Relaxed point defects in AgB3O5 (Pna21)

Each is one defect in a periodic cell, named by the atoms that it adds and removes. Nearby atoms may have rearranged, and its site needn't be the most stable one. Unless it was free, the lattice is the bulk crystal's, which may come from another functional.

O in place of one B atom (Ag12B35O61, charge -3), relaxed in r2SCAN:
108
Lattice="0 -8.3162 -3.8739 -10.3509 0 0 0 8.3162 -7.7477" pbc="T T T"
O -5.878 0.043 -10.789
O -3.697 1.123 -10.826
O -8.305 -0.705 -10.513
B -4.797 0.782 -10.009
B -10.067 3.37 -9.941
Ag -0.8 -0.748 -9.779
B -7.129 -0.212 -9.835
O -5.323 1.981 -9.498
O -0.403 2.125 -9.474
O -7.5 1.09 -9.32
B -6.69 2.218 -9.286
O -2.468 3.241 -9.207
B -1.719 2.119 -9.076
O -7.057 3.455 -9.098
O -1.319 -2.931 -8.886
O -9.68 4.248 -8.932
O -6.615 -1.124 -8.846
O -4.397 -0.123 -8.834
O -1.396 5.379 -8.816
O -2.128 0.899 -8.578
B -0.259 -3.316 -8.054
B -0.185 4.994 -8.125
B -5.467 7.44 -8.052
B -5.515 -0.816 -8.045
Ag -9.447 0.718 -8.01
B -3.253 0.322 -7.884
Ag -4.633 3.509 -7.746
O -9.949 6.226 -7.562
O -9.978 -2.131 -7.492
O -4.877 -2.034 -7.514
O -4.777 6.264 -7.537
O -2.683 7.34 -7.415
O -2.765 -0.951 -7.283
O -7.907 -3.234 -7.17
B -3.541 -2.058 -7.167
B -3.439 6.228 -7.213
B -8.654 -2.111 -7.089
B -8.614 6.284 -7.055
O -0.799 -4.216 -6.909
O -5.941 0.077 -6.879
O -3.802 1.216 -6.937
O -0.651 4.045 -6.854
O -7.842 5.274 -6.945
O -8.976 2.576 -6.755
O -3.113 -3.271 -6.702
O -7.533 2.724 -6.702
O -2.989 5.062 -6.681
O -8.25 -0.903 -6.602
B -10.118 -4.979 -6.091
B -4.922 0.911 -6.147
B -1.99 -3.814 -5.982
B -9.984 3.293 -6.006
B -1.867 4.477 -5.986
Ag -0.777 -0.66 -5.861
B -7.123 -0.32 -5.889
Ag -6.075 4.906 -5.77
Ag -5.939 -3.463 -5.723
O -5.55 2.094 -5.655
O -0.41 -6.175 -5.571
O -5.568 -6.301 -5.52
B -7.014 2.162 -5.454
O -2.49 -5.077 -5.379
O -0.386 2.149 -5.42
O -2.454 3.266 -5.356
B -6.917 -6.28 -5.214
B -1.741 -6.2 -5.247
O -7.549 0.851 -5.2
B -1.728 2.148 -5.157
O -9.694 -4.059 -4.973
O -1.462 -2.898 -5.024
O -6.525 -1.272 -4.991
O -4.451 -0.032 -4.94
O -9.525 4.197 -4.904
O -7.374 -5.087 -4.742
O -2.181 0.945 -4.701
O -7.205 3.153 -4.396
B -0.4 -3.299 -4.172
B -5.481 -0.82 -4.172
B -3.219 -8.042 -4.09
B -8.489 -4.484 -4.033
B -3.29 0.365 -4.008
Ag -4.543 3.418 -3.951
Ag -9.601 -7.521 -3.882
Ag -9.51 0.76 -3.9
B -8.346 3.794 -3.885
Ag -4.378 -4.954 -3.768
O -10.081 -2.101 -3.637
O -4.809 -1.992 -3.606
O -7.993 -3.208 -3.535
O -2.748 -0.878 -3.404
B -8.737 -2.119 -3.289
B -3.477 -2.004 -3.235
O -9.07 -5.364 -3.108
O -0.867 -4.206 -3.064
O -5.961 0.061 -3.013
O -3.855 1.258 -3.046
O -9.026 2.936 -2.973
O -8.267 -0.943 -2.765
O -3.069 -3.19 -2.724
B -4.922 0.847 -2.231
Ag -5.934 -3.328 -2.141
B -7.139 -0.351 -2.069
B -1.947 -3.805 -2.045
Ag -0.731 -0.771 -1.873
O -7.652 0.912 -1.508
O -6.567 -1.22 -1.105
O -4.424 -0.093 -1.121
O -2.15 0.89 -0.947

O in place of one B atom (Ag12B35O61, charge -2, atomic moments summing to 0.9 μB), loosely relaxed in r2SCAN:
108
Lattice="0 -8.3162 -3.8739 -10.3509 0 0 0 8.3162 -7.7477" pbc="T T T"
O -5.878 0.049 -10.795
O -3.682 1.112 -10.835
O -8.287 -0.7 -10.516
B -4.787 0.79 -10.027
B -10.064 3.373 -9.933
Ag -0.839 -0.737 -9.752
B -7.103 -0.202 -9.839
O -5.316 2.01 -9.553
O -0.393 2.133 -9.439
O -7.47 1.092 -9.29
B -6.662 2.217 -9.247
O -2.472 3.24 -9.201
B -1.716 2.124 -9.06
O -6.99 3.466 -8.958
O -1.328 -2.928 -8.883
O -6.603 -1.146 -8.865
O -9.674 4.278 -8.942
O -4.409 -0.102 -8.831
O -1.402 5.381 -8.818
O -2.131 0.905 -8.564
B -0.195 5 -8.133
B -5.464 7.435 -8.056
B -0.272 -3.308 -8.042
B -5.51 -0.818 -8.044
Ag -9.46 0.736 -7.975
B -3.259 0.33 -7.874
Ag -4.586 3.502 -7.752
O -9.952 6.242 -7.561
O -9.993 -2.12 -7.487
O -4.877 -2.036 -7.52
O -4.793 6.255 -7.513
O -2.686 7.321 -7.418
O -2.775 -0.944 -7.274
O -7.917 -3.214 -7.169
B -3.541 -2.057 -7.163
B -3.446 6.217 -7.203
B -8.671 -2.094 -7.086
B -8.644 6.33 -7.06
O -7.907 5.258 -6.961
O -0.792 -4.216 -6.907
O -5.955 0.082 -6.884
O -3.815 1.23 -6.933
O -8.954 2.705 -6.851
O -0.647 4.057 -6.856
O -3.113 -3.273 -6.701
O -7.536 2.702 -6.71
O -3.001 5.048 -6.67
O -8.264 -0.878 -6.617
B -10.109 -4.984 -6.089
B -4.928 0.906 -6.14
B -1.989 -3.823 -5.981
B -9.985 3.318 -6.006
B -1.868 4.474 -5.979
B -7.136 -0.311 -5.892
Ag -0.789 -0.683 -5.838
Ag -6.168 4.937 -5.829
Ag -5.947 -3.466 -5.731
O -0.403 -6.184 -5.581
O -5.563 2.094 -5.639
O -5.563 -6.31 -5.524
O -2.484 -5.092 -5.391
O -0.347 2.143 -5.447
B -7.014 2.163 -5.418
O -2.426 3.252 -5.355
B -1.736 -6.216 -5.259
B -6.909 -6.292 -5.205
O -7.572 0.867 -5.194
B -1.695 2.135 -5.167
O -9.685 -4.078 -4.96
O -1.459 -2.916 -5.016
O -6.543 -1.262 -4.996
O -4.457 -0.032 -4.949
O -9.529 4.21 -4.902
O -7.362 -5.098 -4.726
O -2.16 0.937 -4.707
O -7.206 3.196 -4.417
B -0.395 -3.315 -4.166
B -5.49 -0.823 -4.179
B -3.213 -8.058 -4.098
B -8.482 -4.499 -4.023
B -3.285 0.36 -4.018
Ag -4.516 3.424 -3.987
Ag -9.62 -7.513 -3.888
Ag -9.522 0.747 -3.858
B -8.354 3.813 -3.878
Ag -4.341 -4.961 -3.811
O -10.073 -2.119 -3.631
O -4.82 -2.008 -3.627
O -7.981 -3.222 -3.515
O -2.758 -0.89 -3.422
B -8.731 -2.131 -3.278
B -3.486 -2.016 -3.251
O -9.05 -5.373 -3.08
O -0.865 -4.221 -3.058
O -3.851 1.251 -3.055
O -5.962 0.049 -3.011
O -9.014 2.94 -2.975
O -8.266 -0.955 -2.753
O -3.079 -3.2 -2.727
Ag -5.947 -3.352 -2.18
B -4.918 0.84 -2.239
B -7.138 -0.362 -2.064
B -1.952 -3.81 -2.046
Ag -0.753 -0.776 -1.914
O -7.647 0.899 -1.494
O -6.567 -1.24 -1.099
O -4.422 -0.109 -1.124
O -2.143 0.872 -0.958

Ag in place of one O atom (Ag13B36O59, charge +1), loosely relaxed in r2SCAN:
108
Lattice="0 -8.3162 -3.8739 -10.3509 0 0 0 8.3162 -7.7477" pbc="T T T"
O -5.936 0.034 -10.779
O -3.834 1.258 -10.827
O -8.24 -0.918 -10.529
B -4.906 0.863 -10.014
B -10.1 3.305 -9.963
B -7.121 -0.332 -9.842
Ag -0.833 -0.702 -9.675
O -5.563 2.062 -9.493
O -0.411 2.13 -9.437
O -7.622 0.927 -9.248
O -2.476 3.28 -9.218
Ag -4.934 4.374 -9.215
B -6.885 2.053 -9.1
B -1.748 2.144 -9.074
O -1.345 -2.891 -8.853
O -6.579 -1.209 -8.853
O -1.386 5.406 -8.859
O -4.46 -0.036 -8.834
O -9.621 4.206 -8.825
O -2.18 0.952 -8.583
O -7.307 3.256 -8.606
B -5.489 -0.839 -8.051
B -0.301 5.022 -8.053
B -5.501 7.437 -8.097
B -0.281 -3.301 -8.041
B -3.278 0.339 -7.902
B -8.425 3.819 -7.885
Ag -9.549 0.726 -7.761
O -4.811 6.238 -7.591
O -9.986 -2.132 -7.491
O -4.825 -2.039 -7.534
O -10 6.208 -7.528
O -7.92 -3.267 -7.288
O -2.749 -0.919 -7.338
O -7.935 5.076 -7.298
O -2.78 7.434 -7.291
B -3.49 -2.037 -7.171
B -8.671 6.206 -7.16
B -3.49 6.295 -7.162
B -8.659 -2.136 -7.134
O -0.76 -4.217 -6.888
O -5.949 0.029 -6.871
O -3.829 1.173 -6.883
O -8.971 2.925 -6.92
Ag -4.323 3.373 -6.851
O -0.746 4.114 -6.879
O -3.053 -3.221 -6.648
O -8.233 -0.945 -6.642
O -3.017 5.129 -6.629
B -10.095 -5.028 -6.137
B -4.907 0.757 -6.078
B -10.051 3.309 -6.11
B -1.933 -3.8 -5.952
Ag -0.83 -0.728 -5.852
B -7.139 -0.368 -5.934
B -1.883 4.543 -5.938
Ag -6.016 -3.377 -5.827
Ag -6.156 4.961 -5.679
O -5.558 -6.258 -5.59
O -0.381 -6.19 -5.56
O -0.366 2.119 -5.584
O -5.559 1.95 -5.511
O -2.446 -5.061 -5.374
O -7.649 0.887 -5.358
O -2.402 3.285 -5.317
B -6.878 -6.28 -5.211
B -1.717 -6.194 -5.216
B -6.901 1.994 -5.177
B -1.69 2.131 -5.198
O -1.37 -2.922 -4.981
O -6.572 -1.247 -4.96
O -9.606 -4.104 -4.933
O -4.438 -0.115 -4.938
O -9.595 4.211 -4.944
O -7.373 -5.087 -4.751
O -2.162 -7.386 -4.735
O -2.152 0.94 -4.72
O -7.316 3.193 -4.678
B -0.302 -3.298 -4.154
B -8.541 -4.653 -4.092
B -5.5 -0.858 -4.14
B -3.279 -7.957 -4.032
Ag -4.367 -4.884 -4.033
B -3.26 0.345 -4.015
B -8.438 3.79 -4.001
Ag -9.611 -7.645 -3.892
Ag -9.643 0.739 -3.932
Ag -4.404 3.448 -3.803
O -9.986 -2.113 -3.635
O -4.845 -2.036 -3.582
O -2.754 -0.906 -3.424
B -3.503 -2.019 -3.269
B -8.7 -2.023 -3.2
O -3.832 1.238 -3.065
O -9.022 -5.426 -3.048
O -0.768 -4.211 -3.008
O -5.971 0.088 -3.023
O -9.003 2.909 -3.04
Ag -7.134 -3.347 -2.789
O -3.054 -3.221 -2.782
O -8.337 -0.778 -2.77
B -4.908 0.849 -2.249
B -1.932 -3.805 -2.069
B -7.152 -0.311 -2.064
Ag -0.829 -0.712 -1.96
O -7.61 0.918 -1.418
O -6.588 -1.253 -1.154
O -4.458 -0.059 -1.103

Ag in place of one O atom (Ag13B36O59, charge +3), relaxed in r2SCAN:
108
Lattice="0 -8.3162 -3.8739 -10.3509 0 0 0 8.3162 -7.7477" pbc="T T T"
O -5.958 0.071 -10.738
O -3.827 1.245 -10.732
O -8.26 -0.913 -10.453
B -4.903 0.86 -9.923
B -9.962 3.349 -9.938
B -7.135 -0.336 -9.759
Ag -0.867 -0.745 -9.585
O -0.323 2.153 -9.495
O -5.553 2.044 -9.394
O -7.622 0.919 -9.166
O -2.394 3.27 -9.222
B -1.656 2.141 -9.078
B -6.88 2.043 -9.014
O -1.424 -2.964 -8.851
O -6.56 -1.249 -8.836
O -4.449 -0.061 -8.791
O -9.577 4.242 -8.766
O -1.369 5.42 -8.809
O -2.121 0.971 -8.545
O -7.289 3.242 -8.491
B -0.327 -3.321 -8.062
B -5.478 -0.877 -8.036
B -0.326 4.977 -7.956
B -5.469 7.478 -7.955
B -3.247 0.348 -7.856
Ag -9.62 0.743 -7.754
B -8.4 3.801 -7.783
Ag -4.354 3.376 -7.689
O -10.032 -2.131 -7.53
O -4.814 -2.041 -7.48
O -4.844 6.287 -7.484
O -10.011 6.167 -7.405
O -7.969 -3.267 -7.266
O -2.728 -0.915 -7.304
B -8.7 -2.129 -7.178
O -7.918 5.065 -7.178
O -2.764 7.402 -7.238
B -3.472 -2.032 -7.139
B -3.507 6.271 -7.112
B -8.676 6.174 -6.994
O -0.782 -4.239 -6.881
O -3.846 1.191 -6.878
O -9.001 2.9 -6.882
O -0.787 4.062 -6.881
O -5.973 -0.004 -6.82
O -8.254 -0.925 -6.701
O -3.081 5.062 -6.654
O -3.055 -3.223 -6.616
B -10.115 -5.061 -6.176
B -4.931 0.823 -6.078
B -10.088 3.274 -6.082
B -1.961 -3.828 -5.958
Ag -5.888 -3.554 -6.012
B -7.204 -0.268 -6.032
B -1.976 4.47 -5.943
Ag -0.783 -0.755 -5.82
Ag -5.951 4.861 -5.766
O -5.517 -6.274 -5.569
O -0.398 2.096 -5.556
O -0.379 -6.186 -5.514
O -5.564 2.006 -5.532
O -7.662 0.925 -5.39
O -2.477 3.204 -5.384
B -6.867 -6.247 -5.282
O -2.463 -5.067 -5.334
B -1.721 -6.183 -5.157
B -6.904 2.041 -5.205
B -1.736 2.077 -5.233
O -9.595 -4.061 -4.923
O -1.356 -2.97 -4.931
O -4.507 -0.126 -4.918
O -9.632 4.204 -4.948
O -7.352 -5.091 -4.849
O -6.74 -1.274 -4.841
O -2.181 0.873 -4.755
O -7.327 3.225 -4.687
O -2.143 -7.354 -4.607
B -0.399 -3.626 -4.243
B -7.874 -1.947 -4.164
B -8.36 -4.457 -4.054
B -5.473 -0.899 -4.116
O -9.046 -1.34 -4.003
B -3.256 0.303 -4.021
Ag -4.318 3.396 -3.966
B -8.457 3.802 -4.018
B -3.244 -7.958 -3.91
Ag -9.598 -7.572 -3.778
Ag -4.382 -4.904 -3.831
Ag -9.649 0.746 -3.831
O -7.662 -3.197 -3.651
O -4.859 -2.077 -3.597
O -2.765 -0.96 -3.453
B -3.511 -2.072 -3.261
O -9.03 2.881 -3.068
O -8.86 -5.274 -3.005
O -0.646 -4.103 -2.969
O -5.933 0.05 -2.998
O -3.763 1.204 -3.031
O -3.06 -3.237 -2.729
B -4.779 0.893 -2.157
B -1.97 -3.776 -1.992
Ag -5.93 -3.519 -1.861
Ag -1.088 -0.703 -1.874
B -6.823 -0.165 -1.931
Ag -9 -1.748 -1.819
O -7.605 0.898 -1.557
O -6.587 -1.21 -1.104
O -4.428 -0.049 -1.036

Ag in place of one O atom (Ag13B36O59, charge -1), loosely relaxed in r2SCAN:
108
Lattice="0 -8.3162 -3.8739 -10.3509 0 0 0 8.3162 -7.7477" pbc="T T T"
O -5.97 0.1 -10.728
O -3.84 1.264 -10.741
O -8.233 -0.947 -10.486
B -10.093 3.297 -9.967
B -4.907 0.855 -9.921
B -7.134 -0.344 -9.784
Ag -0.781 -0.691 -9.668
O -0.393 2.122 -9.422
O -5.552 1.959 -9.284
O -7.662 0.893 -9.196
O -2.448 3.283 -9.216
Ag -5.341 4.957 -9.206
B -1.728 2.148 -9.069
B -6.89 2.006 -9.001
O -1.355 -2.867 -8.861
O -1.354 5.419 -8.853
O -6.55 -1.242 -8.841
O -4.409 -0.096 -8.816
O -9.606 4.2 -8.83
O -2.157 0.951 -8.569
O -7.349 3.184 -8.538
B -0.283 5.02 -8.053
B -0.293 -3.281 -8.046
B -5.464 -0.861 -8.038
B -5.501 7.529 -7.99
B -3.249 0.331 -7.877
B -8.426 3.792 -7.868
Ag -9.556 0.721 -7.692
O -9.985 -2.128 -7.466
O -4.8 -2.034 -7.51
Ag -4.293 3.333 -7.507
O -9.974 6.198 -7.518
O -4.818 6.369 -7.408
O -7.929 -3.291 -7.256
O -2.719 -0.914 -7.296
O -7.924 5.049 -7.268
O -2.731 7.464 -7.267
B -3.469 -2.034 -7.152
B -8.649 -2.154 -7.11
B -8.649 6.178 -7.13
B -3.473 6.351 -7.093
O -0.8 -4.219 -6.927
O -5.925 0.044 -6.88
O -3.799 1.194 -6.889
O -9.014 2.92 -6.902
O -0.761 4.127 -6.886
O -3.034 -3.216 -6.659
O -8.201 -0.962 -6.627
O -3.019 5.161 -6.632
B -10.162 -5.064 -6.217
B -4.894 0.826 -6.09
B -10.079 3.337 -6.101
B -1.962 -3.803 -5.934
B -7.098 -0.364 -5.934
B -1.921 4.563 -5.947
Ag -5.8 -3.441 -5.829
Ag -0.828 -0.713 -5.771
Ag -5.965 4.864 -5.812
O -0.45 -6.232 -5.663
O -5.62 -6.303 -5.596
O -5.56 2.014 -5.568
O -0.388 2.167 -5.547
O -7.629 0.896 -5.367
O -2.452 3.312 -5.358
B -6.942 -6.361 -5.276
O -2.47 -5.036 -5.331
B -1.761 -6.177 -5.218
B -6.894 2.024 -5.213
B -1.715 2.184 -5.192
O -9.69 -4.174 -4.98
O -1.369 -2.914 -4.987
O -6.52 -1.222 -4.966
O -9.603 4.261 -4.966
O -7.576 -5.221 -4.938
O -4.422 -0.026 -4.932
O -2.174 -7.347 -4.671
O -2.165 1.008 -4.692
O -7.339 3.211 -4.716
B -8.635 -4.765 -4.189
B -0.313 -3.334 -4.168
B -5.445 -0.823 -4.149
B -3.275 -7.918 -3.966
B -3.249 0.392 -3.991
B -8.447 3.801 -4.022
Ag -9.616 -7.677 -3.912
Ag -9.58 0.67 -3.915
Ag -4.418 3.418 -3.874
Ag -4.675 -4.878 -3.689
O -9.943 -2.185 -3.644
O -4.743 -1.946 -3.618
Ag -7.023 -3.48 -3.351
O -2.683 -0.846 -3.437
B -3.419 -1.981 -3.281
B -8.639 -2.156 -3.229
O -9.044 -5.47 -3.069
O -9.07 2.882 -3.126
O -0.76 -4.228 -3.006
O -5.955 0.043 -2.993
O -3.831 1.245 -3.01
O -2.956 -3.153 -2.795
O -8.279 -0.936 -2.744
B -4.921 0.847 -2.214
B -1.926 -3.782 -2.068
Ag -0.798 -0.707 -1.984
B -7.129 -0.397 -2.044
O -7.662 0.822 -1.462
O -6.556 -1.24 -1.058
O -4.454 -0.026 -1.036

Ag in place of one O atom (Ag13B36O59, charge +2, atomic moments summing to 0.7 μB), loosely relaxed in r2SCAN:
108
Lattice="0 -8.3162 -3.8739 -10.3509 0 0 0 8.3162 -7.7477" pbc="T T T"
O -5.939 0.034 -10.771
O -3.838 1.264 -10.812
O -8.253 -0.9 -10.523
B -4.91 0.862 -10.002
B -10.091 3.334 -9.951
B -7.131 -0.322 -9.835
Ag -0.865 -0.699 -9.647
O -5.576 2.061 -9.489
O -0.385 2.141 -9.457
O -7.634 0.943 -9.248
O -2.442 3.295 -9.229
Ag -4.747 4.2 -9.165
B -6.896 2.067 -9.104
B -1.725 2.151 -9.08
O -1.353 -2.888 -8.874
O -1.378 5.431 -8.886
O -6.594 -1.196 -8.84
O -4.466 -0.028 -8.824
O -9.616 4.24 -8.836
O -2.173 0.973 -8.577
O -7.318 3.286 -8.629
B -0.285 -3.3 -8.072
B -0.307 5.047 -8.057
B -5.5 7.441 -8.085
B -5.493 -0.838 -8.048
B -3.279 0.355 -7.899
B -8.425 3.833 -7.883
Ag -9.54 0.707 -7.75
O -4.82 6.232 -7.613
O -9.993 -2.143 -7.501
O -4.814 -2.038 -7.547
O -10.011 6.23 -7.527
O -7.94 -3.298 -7.279
O -2.745 -0.91 -7.35
O -7.944 5.094 -7.299
O -2.793 7.432 -7.28
B -3.481 -2.031 -7.178
B -3.504 6.29 -7.174
B -8.67 -2.158 -7.131
B -8.684 6.222 -7.148
O -0.775 -4.237 -6.925
O -3.838 1.171 -6.873
O -8.975 2.927 -6.943
O -0.751 4.122 -6.907
O -5.955 -0.001 -6.847
Ag -4.373 3.38 -6.709
O -3.023 5.117 -6.657
O -3.039 -3.207 -6.636
O -8.24 -0.977 -6.618
B -10.142 -5.092 -6.236
B -4.916 0.744 -6.073
B -10.061 3.307 -6.139
B -1.921 -3.799 -5.956
B -1.888 4.542 -5.959
Ag -5.992 -3.35 -5.872
Ag -0.859 -0.732 -5.888
B -7.149 -0.39 -5.917
O -5.537 -6.225 -5.58
O -0.405 -6.243 -5.628
O -0.378 2.114 -5.626
Ag -6.206 4.996 -5.626
O -5.578 1.931 -5.512
O -2.43 -5.053 -5.364
O -7.664 0.867 -5.349
O -2.397 3.285 -5.33
B -6.847 -6.246 -5.196
B -1.733 -6.208 -5.231
B -6.919 1.981 -5.184
B -1.698 2.124 -5.222
O -9.615 -4.181 -4.966
O -1.322 -2.923 -4.995
O -9.605 4.207 -4.97
O -6.594 -1.266 -4.915
O -4.449 -0.121 -4.923
O -2.168 -7.382 -4.713
O -7.375 -5.056 -4.728
O -2.153 0.935 -4.728
O -7.333 3.186 -4.705
B -8.632 -4.842 -4.212
B -0.28 -3.34 -4.168
B -5.504 -0.854 -4.117
B -3.285 -7.953 -4.011
Ag -4.349 -4.874 -4.047
B -3.26 0.346 -4.016
Ag -9.669 0.717 -4.008
B -8.452 3.776 -4.029
Ag -9.656 -7.679 -3.896
Ag -4.39 3.452 -3.783
O -9.887 -2.19 -3.658
O -4.861 -2.024 -3.536
O -2.753 -0.908 -3.429
B -3.51 -2.016 -3.258
B -8.667 -1.966 -3.17
O -3.82 1.242 -3.057
O -9.022 2.865 -3.091
O -8.954 -5.338 -3.009
O -0.749 -4.213 -3.023
O -5.974 0.119 -3.006
O -3.037 -3.222 -2.808
O -8.315 -0.744 -2.756
Ag -7.02 -3.225 -2.493
B -4.893 0.864 -2.235
B -1.917 -3.792 -2.086
Ag -0.876 -0.716 -1.971
B -7.133 -0.253 -2.048
O -7.598 0.964 -1.398
O -6.606 -1.221 -1.145
O -4.463 -0.045 -1.093

B in place of one O atom (Ag12B37O59, charge +1), loosely relaxed in r2SCAN:
108
Lattice="0 -8.3162 -3.8739 -10.3509 0 0 0 8.3162 -7.7477" pbc="T T T"
O -5.921 0.062 -10.724
O -3.77 1.208 -10.673
O -8.226 -0.908 -10.536
B -10.105 3.281 -9.989
B -4.887 0.835 -9.916
B -7.123 -0.331 -9.806
Ag -0.759 -0.715 -9.652
O -5.538 2.028 -9.392
O -0.401 2.104 -9.42
O -7.63 0.926 -9.217
O -2.469 3.227 -9.192
B -6.883 2.053 -9.088
B -1.731 2.096 -9.035
O -1.373 -2.916 -8.866
O -9.626 4.216 -8.861
O -1.401 5.378 -8.858
O -6.607 -1.22 -8.808
O -4.473 -0.087 -8.749
O -7.325 3.27 -8.657
O -2.149 0.904 -8.503
B -0.301 5.008 -8.064
B -0.308 -3.307 -8.046
B -5.511 -0.886 -8.006
B -5.428 7.495 -8.012
B -8.431 3.848 -7.938
B -3.275 0.313 -7.824
Ag -4.409 3.444 -7.762
Ag -9.574 0.756 -7.736
O -9.996 6.215 -7.554
O -10.009 -2.125 -7.458
O -4.883 -2.074 -7.454
O -4.797 6.297 -7.474
O -7.913 5.111 -7.369
O -7.941 -3.253 -7.223
O -2.797 -0.963 -7.24
B -8.662 6.223 -7.188
O -2.708 7.377 -7.186
B -8.683 -2.134 -7.08
B -3.533 -2.095 -7.131
B -3.467 6.26 -7.095
O -0.796 -4.26 -6.936
O -3.841 1.22 -6.879
O -8.946 2.972 -6.943
O -0.735 4.111 -6.894
O -5.961 -0.013 -6.752
O -3.111 -3.326 -6.705
O -3.055 5.043 -6.636
O -8.242 -0.96 -6.519
B -10.117 -5.064 -6.174
B -10.028 3.334 -6.127
B -1.994 -3.896 -5.989
B -4.887 0.856 -6.044
B -1.915 4.49 -5.951
B -7.177 -0.242 -5.94
Ag -6.01 4.933 -5.871
Ag -5.94 -3.497 -5.834
Ag -0.837 -0.77 -5.827
O -0.397 -6.29 -5.692
O -0.296 2.128 -5.583
O -5.568 2.033 -5.531
O -5.444 -6.225 -5.445
O -2.444 -5.141 -5.357
O -7.705 1.018 -5.422
O -2.384 3.217 -5.364
B -6.821 -6.265 -5.206
B -1.697 -6.257 -5.207
B -6.908 2.111 -5.226
B -1.62 2.112 -5.208
O -9.711 -4.187 -4.983
O -1.491 -2.997 -5.02
O -9.586 4.258 -4.958
O -4.38 -0.005 -4.896
O -7.348 -5.096 -4.74
O -2.04 0.909 -4.69
O -7.302 3.299 -4.71
O -2.053 -7.403 -4.557
O -6.694 -0.965 -4.632
B -0.43 -3.39 -4.202
B -8.514 -4.568 -4.068
B -5.334 -0.696 -4.04
Ag -4.36 3.394 -4.007
B -8.443 3.838 -4.011
B -3.187 -7.986 -3.883
Ag -9.523 -7.593 -3.916
B -3.13 0.378 -3.93
Ag -4.342 -4.908 -3.784
Ag -9.516 0.684 -3.824
O -10.159 -2.144 -3.728
B -8.811 -2.131 -3.632
O -4.807 -1.977 -3.639
O -8.068 -3.264 -3.539
B -7.659 -0.96 -3.526
O -2.703 -0.917 -3.375
B -3.471 -2.032 -3.251
O -9.036 -5.434 -3.07
O -9.006 2.9 -3.092
O -0.823 -4.259 -3.018
O -5.675 0.198 -2.921
O -3.616 1.289 -2.949
O -3.091 -3.24 -2.747
B -6.923 -0.271 -2.152
B -4.703 0.934 -2.113
B -1.971 -3.841 -2.049
Ag -6.067 -3.376 -1.975
Ag -0.794 -0.762 -1.881
O -7.552 0.933 -1.578
O -6.478 -1.18 -1.131
O -4.326 -0.022 -0.985

B in place of one O atom (Ag12B37O59, charge +3), loosely relaxed in r2SCAN:
108
Lattice="0 -8.3162 -3.8739 -10.3509 0 0 0 8.3162 -7.7477" pbc="T T T"
O -5.924 0.084 -10.751
O -3.769 1.226 -10.796
O -8.22 -0.877 -10.491
B -4.847 0.858 -9.985
B -7.072 -0.304 -9.799
Ag -0.903 -0.736 -9.737
O -5.483 2.054 -9.425
O -7.581 0.963 -9.177
O -2.525 3.38 -9.161
B -6.758 2.004 -8.96
O -0.341 2.565 -8.996
B -1.821 2.288 -8.888
O -6.529 -1.195 -8.842
O -4.387 -0.031 -8.821
O -2.096 1.04 -8.534
B -0.112 5.301 -8.489
O -7.084 3.175 -8.246
B -0.289 -3.286 -8.062
B -5.446 -0.808 -8.032
B -10.321 3.714 -7.961
O -9.709 6.342 -7.992
B -5.468 7.45 -8.013
B -3.241 0.363 -7.866
Ag -9.557 0.569 -7.876
O -9.974 -2.103 -7.571
Ag -4.48 3.444 -7.615
O -4.792 -1.993 -7.491
B -7.992 3.809 -7.493
O -4.824 6.27 -7.451
O -7.902 -3.242 -7.325
O -2.691 -0.892 -7.34
B -8.517 6.288 -7.251
O -2.722 7.373 -7.302
B -8.638 -2.109 -7.19
B -3.449 -2.012 -7.167
O -9.184 3.099 -7.148
O -7.826 5.103 -7.145
B -3.49 6.264 -7.126
O -0.714 -4.211 -6.933
O -5.914 0.096 -6.899
O -3.78 1.236 -6.891
O -0.853 3.808 -6.816
O -3.004 -3.216 -6.71
O -8.217 -0.911 -6.698
O -3.057 5.043 -6.643
B -10.035 -5.033 -6.168
B -4.869 0.855 -6.088
B -1.911 -3.811 -6.006
B -7.109 -0.315 -5.996
B -10.146 3.268 -5.906
B -2.034 4.457 -5.862
Ag -6.012 -3.411 -5.787
Ag -0.799 -0.697 -5.824
O -0.356 -6.198 -5.613
O -5.566 -6.327 -5.549
O -7.625 0.971 -5.465
O -5.506 2.049 -5.533
Ag -5.769 4.935 -5.532
O -2.423 -5.063 -5.419
O -0.317 2.071 -5.38
B -1.701 -6.197 -5.252
B -6.893 -6.334 -5.179
B -6.844 2.057 -5.247
O -2.452 3.22 -5.221
O -1.335 -2.913 -5.052
B -1.705 2.086 -5.083
O -1.343 5.384 -5.054
O -9.575 -4.135 -4.964
O -6.606 -1.195 -5.002
O -4.453 -0.065 -4.953
O -9.595 4.225 -4.986
O -7.346 3.276 -4.861
O -2.124 -7.383 -4.716
O -2.152 0.884 -4.673
O -7.336 -5.155 -4.642
B -0.239 -3.276 -4.306
B -5.514 -0.853 -4.192
Ag -9.613 -7.705 -4.062
B -3.24 -7.987 -4.022
Ag -4.393 -4.939 -3.975
B -8.434 -4.543 -4.004
B -3.297 0.312 -4.01
B -8.384 3.823 -4.029
Ag -9.379 0.677 -3.904
O -4.875 -2.074 -3.71
Ag -4.37 3.378 -3.679
O -9.972 -2.176 -3.65
O -2.803 -0.956 -3.459
O -7.947 -3.346 -3.31
B -8.644 -2.176 -3.254
B -3.55 -2.067 -3.347
O -0.842 -4.312 -3.09
O -8.933 2.923 -3.083
O -9.077 -5.444 -2.989
O -5.945 0.01 -2.993
O -3.823 1.19 -3.022
O -3.098 -3.263 -2.862
O -8.209 -0.988 -2.77
B -10.279 -5.159 -2.524
Ag -0.863 -0.532 -2.257
B -4.902 0.801 -2.216
B -2.006 -3.754 -2.137
B -7.105 -0.392 -2.06
Ag -5.877 -3.426 -1.989
O -7.637 0.862 -1.48
O -1.301 -2.754 -1.343
O -6.568 -1.272 -1.062
O -4.428 -0.093 -1.062
